Relaxed point defects in TeSb15Sc16 (Im-3m)

Each is one defect in a periodic cell, named by the atoms that it adds and removes. Nearby atoms may have rearranged, and its site needn't be the most stable one. Unless it was free, the lattice is the bulk crystal's, which may come from another functional.

One interstitial H atom (HSb15Sc16Te), relaxed in r2SCAN+rVV10 with the lattice free:
33
Lattice="5.868 5.8281 -5.8646 5.8314 5.8662 5.8662 5.868 -5.8647 5.8281" pbc="T T T"
Sc 5.829 5.759 -2.914
Sb 8.753 5.819 -2.942
Sb 8.763 2.827 -0.041
Sc 5.835 3.018 -0.016
Sc 8.778 5.761 -0.01
Sb 8.848 8.671 0.015
Sb 11.715 5.795 0.078
Sb 5.651 0.169 0.172
Sb 8.763 -0.045 2.83
Sb 11.671 2.8 2.803
Sb 5.824 2.929 2.932
Sc 8.752 2.892 2.895
Sc 14.618 2.895 2.898
Sb 8.808 5.822 2.927
Sc 5.889 5.854 2.861
Sb 11.691 8.704 2.923
Sc 8.752 8.762 2.932
Sc 5.835 -0.019 3.021
Sc 11.808 5.704 3.112
H 12.904 4.609 4.612
Sc 11.808 3.109 5.707
Sc 14.348 5.696 5.699
Sc 5.829 -2.917 5.762
Sb 8.753 -2.945 5.822
Sc 8.778 -0.013 5.764
Sb 11.715 0.075 5.798
Sb 8.808 2.924 5.825
Sc 8.673 5.844 5.847
Te 17.451 5.795 5.799
Sc 5.889 2.858 5.857
Sb 8.848 0.012 8.674
Sb 11.691 2.92 8.707
Sc 8.752 2.929 8.765
